Relaxed crystal structures

PtAlO2 (R-3m), relaxed in HSE06:
{"group": "R-3m", "cell": {"a": 2.824, "c": 17.902}, "sites": [["Al", "3a", 0, 0, 0], ["Pt", "3b", 0, 0, 0.5], ["O", "6c", 0, 0, 0.3869]]}

PdGaO2 (R-3m), relaxed in r2SCANh:
{"group": "R-3m", "cell": {"a": 2.922, "c": 18.14}, "sites": [["Ga", "3a", 0, 0, 0], ["Pd", "3b", 0, 0, 0.5], ["O", "6c", 0, 0, 0.389]]}
